Relaxed structures from a DFT study of the I2 stacking fault on (0001) in a random wurtzite Al0.75Sc0.25N alloy

They can include metastable forms and reference structures, such as a clean host or a free molecule. Learned potentials proposed many of the starting structures, and made any amorphous part.

The alloy (54 Al, 72 N and 18 Sc atoms), relaxed in r2SCAN:
144
Lattice="9.67 -5.583 0 0 11.1659 0 -1.6117 -0.9305 15.2103" pbc="T T T"
Sc 6.444 -0.065 0.149
Sc 4.826 2.838 0.149
Al 4.799 -2.788 0.235
Al 3.131 -0.078 0.187
Sc 1.579 2.789 0.209
Al 8.11 2.826 0.219
Al 3.262 5.675 0.22
Al 6.436 5.69 0.222
Al 8.044 -2.812 0.264
Al 9.616 5.538 0.305
Al 0.096 5.565 0.267
Al 1.615 8.373 0.291
N 3.075 -0.082 2.087
N 8.148 2.869 2.104
N 6.42 5.787 2.122
N 4.829 -2.78 2.168
N 8.055 -2.767 2.188
N 6.379 -0.133 2.214
N 4.723 2.832 2.216
N 0.165 5.45 2.225
N 3.282 5.594 2.156
N -0.031 0.018 2.292
N 1.628 2.765 2.282
N 1.633 8.354 2.283
Al 3.259 -1.85 2.745
Sc 8.08 0.912 2.729
Al 8.001 -4.577 2.779
Al 6.439 -1.915 2.828
Al 1.619 0.917 2.775
Al 0.019 3.621 2.812
Al 3.19 3.757 2.815
Sc 6.445 3.825 2.783
Al 1.702 6.45 2.77
Al 4.83 6.576 2.785
Al -0.01 9.306 2.795
Sc 4.733 0.89 2.91
N 3.435 -1.736 4.629
N 1.8 0.97 4.649
N 7.865 -4.573 4.669
N -0.002 3.478 4.711
N 3.248 3.729 4.714
N 1.765 6.383 4.656
N 4.842 6.549 4.713
N -0.168 9.228 4.702
N 6.48 -1.853 4.769
N 7.912 0.983 4.768
N 6.397 3.784 4.847
N 4.855 0.969 5.053
Sc 1.69 8.378 5.127
Sc -0.029 0.085 5.184
Sc -0.012 5.5 5.224
Al 4.879 -2.774 5.322
Al 1.686 2.761 5.291
Al 3.316 5.545 5.291
Al 8.03 -2.828 5.355
Al 3.233 -0.001 5.363
Al 6.458 -0.024 5.403
Al 7.934 2.779 5.361
Al 4.822 2.876 5.387
Al 6.404 5.626 5.357
N 3.036 -0.066 7.222
N 1.659 2.809 7.217
N 3.37 5.521 7.168
N 1.722 8.407 7.166
N 4.835 -2.801 7.259
N 8.079 -2.831 7.302
N 6.56 -0.108 7.309
N -0.027 0.172 7.253
N 7.903 2.705 7.254
N 4.812 2.977 7.263
N -0.077 5.502 7.262
N 6.486 5.599 7.267
Sc 4.787 0.957 7.673
Al 6.469 -1.919 7.798
Al 3.204 -1.842 7.837
Al 0.044 3.697 7.814
Sc 1.673 6.482 7.807
Al 4.869 6.472 7.808
Sc -0.013 9.328 7.764
Al 8.045 -4.663 7.873
Al 8.081 0.89 7.857
Al 1.573 0.98 7.854
Al 6.413 3.743 7.866
Al 3.229 3.759 7.853
N 6.431 -1.905 9.657
N 3.075 -1.768 9.731
N 0.188 3.815 9.699
N 4.822 6.344 9.684
N 8.05 -4.836 9.791
N 1.555 0.979 9.773
N 4.647 1.006 9.755
N 8.236 0.99 9.777
N 6.429 3.65 9.812
N 3.2 3.751 9.769
N 0.021 9.295 9.827
N 1.709 6.566 9.873
Sc 4.768 -2.836 10.329
Sc 8.143 -2.788 10.27
Al 3.134 0.035 10.35
Sc 6.413 0.04 10.251
Al 4.746 2.794 10.334
Al 8.111 2.81 10.347
Al 6.398 5.513 10.314
Al 0.136 5.611 10.35
Al 0.028 -0.052 10.354
Al 1.65 2.811 10.37
Al 3.244 5.559 10.391
Al 1.593 8.396 10.4
N 0.117 -0.08 12.245
N 4.653 2.717 12.232
N 8.162 2.85 12.235
N 0.191 5.532 12.241
N 6.273 5.671 12.191
N 8.114 -2.631 12.341
N 6.326 -0.064 12.32
N 3.204 -0.037 12.275
N 1.616 2.764 12.302
N 3.242 5.61 12.299
N 1.627 8.362 12.306
N 4.82 -2.756 12.428
Sc 8.041 -4.666 12.821
Al 1.632 0.881 12.831
Al 4.778 0.907 12.823
Sc 6.375 3.717 12.824
Al 3.174 -1.865 12.894
Al 6.468 -1.862 12.925
Sc 8.115 0.883 12.859
Al 0.085 3.767 12.888
Al 3.184 3.766 12.859
Al 1.663 6.531 12.889
Al 4.781 6.562 12.926
Al 0.044 9.288 12.891
N 1.586 0.773 14.73
N 4.814 -4.581 14.84
N 3.063 -1.938 14.794
N 6.632 -1.942 14.85
N 4.965 0.995 14.75
N 0.087 3.867 14.799
N 3.234 3.917 14.77
N 1.597 6.562 14.849
N -0.089 9.259 14.845
N 7.921 -4.773 14.915
N 6.406 3.747 14.937
N -1.574 6.498 14.977

The alloy (54 Al, 72 N and 18 Sc atoms), relaxed in r2SCAN:
144
Lattice="9.67 -5.583 0 0 11.1659 0 0 1.861 15.1996" pbc="T T T"
Al 4.871 -2.703 0.234
Al 8.048 -2.682 0.239
Al 0.072 0.029 0.207
Al 6.4 -0.003 0.245
Al 4.731 2.706 0.189
Sc 8.043 2.686 0.176
Sc 3.183 5.59 0.189
Sc 6.431 5.611 0.171
Al 1.723 8.379 0.245
Al 3.21 0.001 0.278
Al 1.557 2.763 0.296
Al 0 5.545 0.264
N 8.036 -2.595 2.139
N 4.684 2.706 2.088
N 0.12 11.234 2.092
N 6.44 0.003 2.178
N 7.98 2.642 2.237
N 0.007 5.593 2.189
N 6.336 5.619 2.234
N 1.785 8.262 2.211
N 4.893 8.383 2.166
N 3.239 -0.021 2.27
N 1.582 2.822 2.282
N 3.238 5.563 2.268
Al 4.868 0.936 2.742
Sc 0.019 9.28 2.721
Al 6.443 -1.807 2.794
Al 9.615 -1.789 2.789
Al 1.611 0.936 2.791
Al 8.053 0.862 2.835
Al 3.232 3.716 2.768
Al 1.633 6.424 2.803
Al 4.801 6.549 2.819
Sc 8.073 6.603 2.778
Al 3.316 9.247 2.771
Sc 6.341 3.675 2.919
N 5.044 1.054 4.628
N 3.414 3.769 4.642
N 6.455 -1.829 4.722
N 9.48 -1.781 4.677
N 1.448 0.857 4.7
N 1.611 6.281 4.706
N 4.861 6.521 4.719
N 3.38 9.178 4.656
N 8.093 0.935 4.774
N 9.528 3.778 4.764
N 8.016 6.572 4.846
Sc 3.301 0.003 5.134
N 6.467 3.76 5.059
Sc 1.587 2.879 5.181
Sc 1.603 8.3 5.23
Al 6.49 0.015 5.324
Al 3.298 5.558 5.29
Al 4.927 8.337 5.297
Al 8.018 -2.753 5.359
Al 9.646 -0.034 5.356
Al 4.842 2.792 5.358
Al 8.074 2.77 5.398
Al 9.551 5.57 5.367
Al 6.438 5.669 5.389
N 3.333 0.025 7.172
N 4.642 2.726 7.212
N 1.583 2.965 7.243
N 3.27 5.601 7.215
N 4.979 8.31 7.176
N 8.099 -2.78 7.272
N 6.445 -0.011 7.261
N 8.177 2.69 7.303
N 0.019 5.549 7.302
N 9.521 5.494 7.267
N 6.43 5.769 7.27
N 1.542 8.298 7.269
Sc 6.397 3.744 7.667
Al 6.482 -1.907 7.81
Al 8.077 0.882 7.791
Sc 1.605 0.96 7.767
Al 4.813 0.954 7.829
Al 3.18 3.771 7.846
Al 1.655 6.491 7.811
Sc 3.29 9.272 7.831
Al 9.659 -1.869 7.868
Al 4.841 6.546 7.857
Al 8.03 6.532 7.879
Al 0.027 9.259 7.87
N 8.027 0.913 9.647
N 6.437 -2.039 9.689
N 4.684 1.034 9.715
N 6.241 3.789 9.746
N 1.793 6.603 9.693
N 9.666 -2.035 9.781
N 1.649 0.93 9.828
N 3.152 3.768 9.755
N 8.054 6.438 9.841
N 4.808 6.528 9.776
N 0.19 9.35 9.802
N 3.337 9.352 9.908
Al 8.025 -2.845 10.314
Sc 6.367 -0.037 10.302
Sc 8.006 2.848 10.273
Sc 0.058 5.603 10.254
Al 6.356 5.568 10.334
Al 0.087 11.177 10.344
Al 3.224 0.033 10.407
Al 1.635 2.75 10.366
Al 4.717 2.83 10.35
Al 3.242 5.587 10.358
Al 4.873 8.328 10.41
Al 1.768 8.38 10.369
N 7.918 -2.676 12.193
N 6.281 5.483 12.228
N 0.176 11.213 12.225
N 3.284 0.005 12.308
N 9.632 0.219 12.312
N 1.708 2.73 12.265
N 4.745 2.766 12.272
N 7.902 2.802 12.35
N 3.173 5.53 12.277
N 1.852 8.276 12.272
N 4.891 8.345 12.33
N 6.404 0.057 12.385
Sc 8.043 6.503 12.722
Sc 9.662 -1.803 12.843
Al 4.777 6.451 12.834
Sc 0.105 9.24 12.811
Al 6.414 -1.783 12.897
Al 1.709 0.928 12.89
Al 4.81 0.967 12.932
Al 7.991 0.999 12.932
Al 3.199 3.695 12.896
Al 6.299 3.681 12.854
Al 1.63 6.494 12.892
Al 3.328 9.331 12.856
N 4.796 6.347 14.728
N 6.464 -1.678 14.802
N 1.655 0.927 14.843
N 8.035 1.011 14.85
N 6.26 3.629 14.77
N 3.118 3.68 14.842
N 1.487 6.397 14.818
N 8.196 6.544 14.82
N 3.317 9.452 14.776
N 9.628 -1.834 14.94
N 4.802 0.981 14.871
N 0.204 9.219 14.907

The alloy (54 Al, 72 N and 18 Sc atoms), relaxed in r2SCAN:
144
Lattice="9.67 -5.583 0 0 11.1659 0 1.6117 -0.9305 15.2004" pbc="T T T"
Al 9.678 -5.491 0.237
Al 6.344 -0.084 0.203
Sc 9.678 -0.112 0.164
Sc 4.783 2.792 0.189
Sc 8.046 2.796 0.183
Al 3.327 5.592 0.231
Al 6.475 5.657 0.247
Al 1.695 8.423 0.176
Al 8.012 -2.8 0.274
Al 3.16 -0.022 0.265
Al 1.622 2.774 0.26
Al 4.825 8.376 0.281
N 9.665 -5.399 2.141
N 6.298 -0.086 2.101
N 1.732 8.472 2.062
N 8.049 -2.79 2.2
N 9.616 -0.149 2.227
N 1.629 2.818 2.185
N 7.946 2.811 2.246
N 3.386 5.476 2.197
N 6.499 5.586 2.177
N 3.19 0.04 2.258
N 4.847 2.773 2.269
N 4.85 8.353 2.273
Sc 1.635 6.513 2.716
Al 8.061 -4.606 2.794
Al 6.478 -1.856 2.752
Al 9.672 -1.926 2.836
Al 3.222 -1.84 2.778
Al 4.841 0.926 2.766
Al 1.565 1.011 2.782
Al 3.248 3.642 2.805
Al 6.412 3.749 2.822
Sc 9.681 3.807 2.782
Al 4.922 6.455 2.772
Sc 7.964 0.868 2.922
N 6.651 -1.738 4.636
N 5.018 0.976 4.644
N 8.068 -4.622 4.721
N 1.424 1.018 4.671
N 3.224 3.497 4.706
N 6.471 3.727 4.72
N 4.982 6.385 4.658
N 3.052 9.239 4.689
N 9.705 -1.852 4.776
N 9.627 3.782 4.849
N 1.465 6.575 4.763
Sc 4.904 -2.786 5.127
N 8.077 0.965 5.064
Sc 3.194 0.09 5.191
Sc 3.206 5.511 5.238
Al 8.101 -2.775 5.322
Al 4.907 2.768 5.292
Al 6.536 5.544 5.291
Al 9.633 -5.541 5.355
Al 6.449 0.001 5.361
Al 9.686 -0.021 5.408
Al 1.589 2.763 5.354
Al 8.048 2.876 5.387
Al 1.491 8.367 5.369
N 4.939 -2.761 7.163
N 6.252 -0.065 7.217
N 4.88 2.812 7.217
N 6.59 5.519 7.168
N 9.714 -5.565 7.267
N 8.055 -2.8 7.259
N 9.787 -0.102 7.321
N 3.193 0.176 7.254
N 1.633 2.76 7.296
N 8.041 2.978 7.265
N 3.147 5.506 7.28
N 1.461 8.289 7.269
Sc 8.003 0.957 7.67
Al 9.692 -1.919 7.797
Sc 3.215 -1.83 7.772
Al 6.421 -1.84 7.83
Al 4.793 0.982 7.85
Al 3.266 3.696 7.82
Sc 4.901 6.484 7.817
Al 8.093 6.468 7.801
Al 1.599 0.932 7.873
Al 9.636 3.748 7.875
Al 6.455 3.757 7.854
Al 1.638 6.474 7.878
N 9.647 -1.909 9.656
N 6.286 -1.769 9.72
N 3.411 3.804 9.706
N 8.045 6.334 9.673
N 3.252 -1.862 9.831
N 1.606 0.771 9.785
N 4.771 0.978 9.759
N 7.849 0.999 9.754
N 6.429 3.741 9.77
N 9.653 3.66 9.83
N 1.793 6.566 9.815
N 4.942 6.561 9.887
Sc 9.614 0.036 10.242
Sc 7.969 -2.847 10.306
Sc 1.684 2.816 10.299
Al 7.97 2.78 10.346
Al 9.631 5.541 10.314
Al 1.673 8.406 10.343
Al 4.819 -2.771 10.415
Al 3.246 -0.036 10.352
Al 6.33 0.026 10.351
Al 4.88 2.797 10.365
Al 6.48 5.545 10.393
Al 3.381 5.592 10.359
N 9.525 -5.435 12.19
N 3.324 -0.051 12.237
N 1.737 8.459 12.222
N 6.369 -0.057 12.274
N 9.521 -0.056 12.305
N 4.861 2.741 12.289
N 7.9 2.685 12.252
N 3.455 5.495 12.255
N 6.491 5.573 12.298
N 4.851 8.35 12.329
N 7.976 -2.789 12.389
N 1.629 3.032 12.383
Sc 1.691 6.467 12.745
Al 7.948 0.852 12.822
Sc 1.617 0.993 12.846
Sc 9.622 3.762 12.763
Al 8.002 -4.613 12.939
Al 6.388 -1.868 12.932
Al 9.566 -1.853 12.913
Al 3.283 -1.843 12.878
Al 4.824 0.886 12.869
Al 3.348 3.724 12.902
Al 6.435 3.733 12.866
Al 4.922 6.502 12.885
N 8.003 0.764 14.732
N 9.497 -1.956 14.813
N 3.198 -1.829 14.817
N 4.693 0.823 14.797
N 3.442 3.641 14.823
N 6.527 3.862 14.774
N 1.767 6.538 14.834
N 4.887 6.512 14.837
N 8.033 -4.62 14.877
N 6.339 -1.897 14.865
N 1.593 1.012 14.928
N 9.688 3.895 14.854

The alloy (54 Al, 72 N and 18 Sc atoms), relaxed in r2SCAN:
144
Lattice="9.67 -5.583 0 0 11.1659 0 0 -1.861 15.2" pbc="T T T"
Sc 8.03 0.915 0.006
Sc 3.142 3.709 0.149
Al 3.259 -1.856 0.22
Al 6.449 -1.942 0.203
Al 9.636 -1.925 0.232
Al 1.612 0.869 0.227
Al 4.747 0.885 0.198
Sc 6.391 3.787 0.156
Al 1.691 6.596 0.212
Al 4.838 6.578 0.215
Al 0.124 9.379 0.219
Al 8.08 -4.641 0.258
N 6.49 -1.987 2.115
N 4.71 1.02 2.1
N 7.997 0.965 2.094
N 1.793 6.599 2.133
N 0.158 9.414 2.133
N 8.03 -4.679 2.176
N 3.282 -1.842 2.177
N 1.614 0.885 2.159
N 0.003 3.553 2.164
N 6.266 3.833 2.238
N 4.847 6.542 2.154
N 3.141 3.717 2.259
Al 9.652 -5.538 2.747
Al 4.891 -2.789 2.731
Al 3.228 0.017 2.732
Sc 0.03 5.582 2.691
Al 3.293 5.571 2.743
Al 1.658 8.411 2.737
Al 8.064 -2.856 2.789
Sc 6.377 -0.016 2.837
Al 1.597 2.685 2.783
Al 4.751 2.817 2.795
Sc 8.051 2.899 2.771
Al 6.412 5.641 2.805
N 5.02 -2.683 4.638
N 3.385 0.044 4.63
N 9.491 -5.511 4.662
N 1.606 2.556 4.709
N 4.852 2.766 4.711
N 3.368 5.471 4.658
N 6.451 5.627 4.739
N 1.448 8.312 4.681
N 8.084 -2.772 4.751
N 9.535 0.046 4.755
N 8.005 2.842 4.851
N 6.47 0.038 5.013
Sc 1.583 -0.845 5.236
Sc 3.29 7.454 5.184
Al 6.486 -3.695 5.333
Al 4.846 -0.92 5.338
Al 3.286 1.826 5.311
Sc 1.595 4.57 5.262
Al 4.918 4.602 5.289
Al 9.634 -3.756 5.351
Al 8.07 -0.946 5.399
Al 9.551 1.846 5.359
Al 6.432 1.932 5.4
Al 8.018 4.69 5.357
N 4.65 -0.988 7.212
N 3.262 1.877 7.232
N 4.976 4.573 7.174
N 3.327 7.474 7.203
N 6.445 -3.73 7.274
N 8.169 -1.035 7.301
N 1.587 -0.76 7.284
N 0.01 1.825 7.311
N 9.515 1.765 7.269
N 6.422 2.028 7.281
N 1.53 4.572 7.299
N 8.1 4.658 7.269
Sc 6.403 0.013 7.709
Al 4.816 -2.764 7.836
Al 8.073 -2.836 7.809
Al 1.65 2.762 7.829
Sc 3.289 5.544 7.827
Al 6.481 5.531 7.799
Sc 1.591 8.394 7.787
Al 9.651 -5.593 7.877
Al 3.189 0.052 7.865
Al 4.838 2.814 7.869
Al 8.022 2.803 7.875
Al 0.007 5.534 7.887
N 8.025 -2.802 9.674
N 4.689 -2.694 9.723
N 1.794 2.877 9.715
N 6.44 5.396 9.677
N 9.664 -5.765 9.783
N 3.17 0.053 9.778
N 6.269 0.065 9.803
N 8.044 2.715 9.832
N 4.809 2.8 9.794
N 0.158 5.629 9.825
N 1.65 8.365 9.835
N 3.326 5.631 9.889
Sc 6.366 -3.783 10.309
Sc 0.064 1.866 10.26
Al 8.024 4.586 10.317
Al 0.069 7.471 10.349
Al 1.642 -0.975 10.354
Al 4.731 -0.905 10.36
Sc 8.011 -0.895 10.366
Al 3.245 1.872 10.397
Al 6.363 1.859 10.374
Al 4.865 4.615 10.391
Al 1.756 4.669 10.363
Al 3.224 7.468 10.412
N 1.736 -0.995 12.234
N 7.928 4.754 12.191
N 0.169 7.542 12.219
N 4.775 -0.988 12.266
N 3.18 1.83 12.349
N 6.272 1.79 12.292
N -0.001 2.043 12.312
N 1.833 4.59 12.253
N 4.873 4.655 12.285
N 3.29 7.432 12.32
N 6.408 -3.737 12.396
N 7.921 -0.97 12.496
Sc 0.021 0.019 12.834
Sc 8.053 2.8 12.792
Sc 0.115 5.588 12.819
Al 4.835 -2.796 12.935
Al 8.009 -2.843 12.929
Al 3.229 -0.056 12.869
Al 6.286 -0.032 12.864
Al 1.612 2.84 12.902
Al 4.766 2.827 12.855
Al 3.317 5.592 12.876
Al 6.412 5.584 12.919
Al 1.728 8.386 12.881
N 6.226 -0.033 14.739
N 4.751 2.972 14.729
N 8.04 -2.995 14.811
N 1.697 -2.786 14.799
N 3.165 -0.153 14.755
N 1.433 2.91 14.815
N 6.463 5.534 14.824
N 3.279 5.633 14.8
N 4.857 -2.824 14.857
N 0.029 -0.037 14.913
N 8.212 2.854 14.87
N 0.159 5.709 14.873

The alloy (54 Al, 72 N and 18 Sc atoms), relaxed in r2SCAN:
144
Lattice="9.67 -5.583 0 0 11.1659 0 1.6117 0.9305 15.2051" pbc="T T T"
Sc 8.077 0.884 0.089
Sc 3.167 3.702 0.139
Sc 6.432 3.789 0.129
Al 8.037 -4.586 0.237
Al 6.426 -1.902 0.209
Al 9.634 -1.885 0.242
Al 3.272 -1.842 0.185
Al 1.655 0.906 0.214
Al 4.8 0.863 0.231
Al 1.644 6.518 0.216
Al 4.806 6.568 0.216
Al 0.073 9.388 0.158
N 6.448 -1.838 2.149
N 1.757 1.014 2.122
N 9.631 3.776 2.059
N 1.642 6.332 2.145
N 7.877 6.634 2.144
N 3.374 9.376 2.113
N 9.651 -1.889 2.168
N 8.117 0.817 2.19
N 4.881 0.933 2.188
N 3.225 3.663 2.248
N 6.339 3.815 2.2
N 4.771 6.513 2.151
Al 3.255 0.017 2.738
Al 6.502 -0.005 2.741
Sc 9.642 5.699 2.748
Sc 1.631 8.363 2.687
Al 4.89 8.358 2.715
Al 8.019 -2.738 2.776
Al 9.699 -0.07 2.794
Al 1.588 2.818 2.763
Al 4.847 2.794 2.77
Al 3.234 5.485 2.777
Al 6.372 5.636 2.774
Sc 8.024 2.79 2.874
N 4.963 8.251 4.627
N 8.058 -2.756 4.716
N 3.053 -0.074 4.679
N 6.623 0.097 4.652
N 4.995 2.825 4.666
N 1.427 2.856 4.672
N 3.233 5.367 4.707
N 6.463 5.579 4.695
N 1.46 8.42 4.749
N 9.708 0.011 4.759
N 9.604 5.634 4.835
N 8.08 2.831 5.041
Sc 4.894 -0.932 5.182
Sc 3.191 1.937 5.239
Al 8.1 -0.912 5.327
Al 1.589 4.616 5.349
Al 4.904 4.621 5.31
Sc 3.195 7.37 5.268
Al 6.519 7.403 5.282
Al 9.621 -3.689 5.355
Al 9.68 1.837 5.409
Al 6.457 1.861 5.353
Al 8.035 4.734 5.402
Al 1.48 10.221 5.354
N 4.934 -0.906 7.202
N 6.265 1.798 7.224
N 4.878 4.67 7.233
N 6.582 7.37 7.168
N 9.708 -3.718 7.269
N 8.057 -0.944 7.269
N 9.783 1.753 7.309
N 3.199 2.024 7.286
N 1.63 4.613 7.308
N 8.031 4.83 7.281
N 3.141 7.367 7.304
N 1.45 10.142 7.268
Sc 8.016 2.809 7.698
Al 8.089 -2.845 7.799
Al 9.688 -0.051 7.803
Sc 3.201 0.016 7.795
Al 6.426 0.022 7.837
Al 3.264 5.553 7.83
Sc 4.899 8.335 7.838
Al 1.593 2.778 7.874
Al 4.801 2.84 7.864
Al 6.449 5.612 7.872
Al 9.631 5.598 7.883
Al 1.618 8.329 7.89
N 8.045 -2.981 9.675
N 9.64 -0.019 9.665
N 6.297 0.094 9.726
N 3.407 5.668 9.716
N 3.261 -0.007 9.846
N 1.607 2.605 9.779
N 4.781 2.843 9.779
N 7.88 2.861 9.791
N 9.654 5.511 9.847
N 6.421 5.594 9.799
N 1.771 8.425 9.824
N 4.935 8.423 9.898
Al 9.633 -3.776 10.319
Sc 7.979 -0.991 10.302
Sc 9.62 1.894 10.346
Sc 1.675 4.651 10.258
Al 4.834 -0.907 10.423
Al 3.253 1.819 10.364
Al 6.348 1.888 10.355
Al 7.971 4.645 10.378
Al 4.859 4.662 10.396
Al 6.473 7.409 10.4
Al 3.365 7.459 10.364
Al 1.682 10.262 10.357
N 9.533 -3.592 12.193
N 1.781 10.333 12.23
N 4.895 -0.944 12.335
N 3.351 1.806 12.252
N 6.403 1.808 12.26
N 4.8 4.618 12.344
N 7.885 4.57 12.301
N 1.607 4.827 12.306
N 3.436 7.375 12.252
N 6.474 7.449 12.295
N 8.016 -0.938 12.382
N 9.536 1.814 12.462
Sc 9.658 5.612 12.758
Sc 1.715 8.37 12.813
Al 8.006 -2.77 12.921
Al 3.334 0.017 12.89
Al 6.45 0.003 12.92
Al 9.616 -0.046 12.923
Al 4.865 2.735 12.869
Al 7.921 2.744 12.881
Sc 1.63 2.819 12.86
Al 3.227 5.617 12.885
Al 6.382 5.616 12.855
Al 4.908 8.376 12.892
N 6.381 5.757 14.727
N 8.028 -2.799 14.831
N 9.643 -0.204 14.802
N 3.295 0.019 14.818
N 6.47 -0.022 14.827
N 4.842 2.633 14.759
N 7.894 2.733 14.773
N 3.056 5.664 14.779
N 9.816 5.713 14.82
N 4.845 8.408 14.831
N 1.77 8.492 14.868
N 1.646 2.779 14.953

The alloy (54 Al, 72 N and 18 Sc atoms), relaxed in r2SCAN:
144
Lattice="9.67 -5.583 0 0 11.1659 0 -1.6117 0.9305 15.1971" pbc="T T T"
Sc 8.049 0.848 0.112
Sc 3.138 3.74 0.1
Sc 6.428 3.766 0.069
Al 8.132 -4.595 0.236
Al 3.234 -1.859 0.206
Al 6.412 -1.936 0.22
Al 9.643 -1.883 0.233
Al 4.8 0.819 0.208
Al 1.645 0.895 0.245
Al 1.605 6.578 0.239
Al 4.777 6.593 0.205
Al 0.121 9.401 0.227
N 8.192 -4.545 2.141
N 3.235 -1.842 2.145
N 4.878 0.789 2.117
N 6.392 3.746 2.132
N 4.665 6.623 2.122
N 6.418 -1.904 2.152
N 8.069 0.753 2.234
N 1.674 0.944 2.198
N 0.004 3.69 2.163
N 3.113 3.812 2.176
N 1.563 6.519 2.167
N 0.179 9.411 2.153
Al 8.039 -2.741 2.745
Al 3.279 -0.013 2.734
Sc 8.101 2.788 2.723
Al 1.68 8.364 2.726
Al 4.8 -2.749 2.771
Al 6.452 -0.083 2.794
Al 0.035 0.047 2.75
Al 1.614 2.807 2.751
Al 0.015 5.489 2.775
Al 3.159 5.627 2.765
Sc 6.421 5.694 2.762
Sc 4.771 2.756 2.866
N 3.406 0.101 4.641
N 1.767 2.831 4.649
N 1.748 8.252 4.64
N 4.837 -2.76 4.712
N 7.881 -2.711 4.658
N 0.02 5.355 4.705
N 3.25 5.575 4.689
N -0.172 11.113 4.693
N 6.467 0.013 4.76
N 7.921 2.842 4.781
N 6.386 5.641 4.844
N 4.854 2.827 5.033
Sc 1.669 -0.927 5.176
Sc -0.033 1.953 5.248
Al 8.034 -0.958 5.343
Al 4.871 -0.915 5.328
Al 3.229 1.864 5.348
Al 1.689 4.621 5.308
Sc -0.019 7.361 5.27
Al 3.303 7.397 5.283
Al 6.406 -3.68 5.352
Al 6.457 1.841 5.41
Al 7.931 4.647 5.364
Al 4.818 4.729 5.4
N 1.714 -0.904 7.196
N 3.038 1.8 7.219
N 1.661 4.671 7.233
N 3.364 7.366 7.17
N 6.489 -3.713 7.267
N 8.076 -0.966 7.306
N 4.831 -0.947 7.268
N 6.555 1.755 7.309
N -0.024 2.033 7.295
N 7.898 4.564 7.273
N 4.81 4.826 7.282
N -0.079 7.364 7.305
Sc 4.788 2.809 7.705
Al 6.461 -0.05 7.8
Sc -0.02 0.02 7.787
Al 3.203 0.023 7.835
Al 0.045 5.553 7.83
Sc 1.679 8.336 7.829
Al 4.868 8.32 7.8
Al 8.039 -2.8 7.879
Al 8.065 2.747 7.881
Al 1.581 2.844 7.868
Al 3.23 5.609 7.879
Al 6.408 5.6 7.883
N 6.411 -0.021 9.661
N 3.075 0.095 9.723
N 0.186 5.668 9.716
N 4.825 8.183 9.677
N 8.053 -2.975 9.787
N 0.037 -0.006 9.835
N 1.562 2.847 9.781
N 8.217 2.843 9.81
N 4.656 2.862 9.802
N 6.43 5.51 9.846
N 3.201 5.592 9.81
N 1.713 8.422 9.889
Sc 4.753 -0.994 10.305
Sc 8.12 -0.925 10.25
Sc 6.403 1.892 10.339
Al 8.129 4.677 10.348
Al 6.41 7.385 10.324
Al 1.608 -0.907 10.411
Al 0.035 1.819 10.357
Al 3.122 1.886 10.361
Al 4.753 4.646 10.39
Al 1.633 4.662 10.405
Al 3.249 7.411 10.399
Al 0.136 7.465 10.354
N 6.314 -3.605 12.199
N 0.138 1.802 12.241
N 8.231 4.744 12.219
N 0.197 7.388 12.238
N 1.666 -0.946 12.316
N 8.05 -0.748 12.296
N 3.173 1.797 12.267
N 4.671 4.571 12.324
N 3.249 7.453 12.295
N 4.791 -0.953 12.387
N 1.569 4.621 12.364
N 6.314 1.802 12.451
Sc 8.092 -2.759 12.828
Sc 8.147 2.792 12.834
Sc 6.457 5.608 12.778
Al 6.388 -0.056 12.921
Al 0.112 0.016 12.882
Al 3.217 -0.019 12.918
Al 1.637 2.727 12.888
Al 4.7 2.727 12.868
Al -0.013 5.64 12.881
Al 3.158 5.624 12.853
Al 1.673 8.382 12.874
Al 4.793 8.38 12.934
N 3.157 5.772 14.723
N 6.407 -0.229 14.803
N 3.226 -0.071 14.822
N 0.077 0.027 14.801
N 1.614 2.631 14.79
N 4.667 2.7 14.751
N -0.199 5.722 14.775
N 1.591 8.416 14.799
N -1.529 2.802 14.903
N 6.625 5.693 14.853
N 4.836 8.327 14.856
N -1.516 8.518 14.896
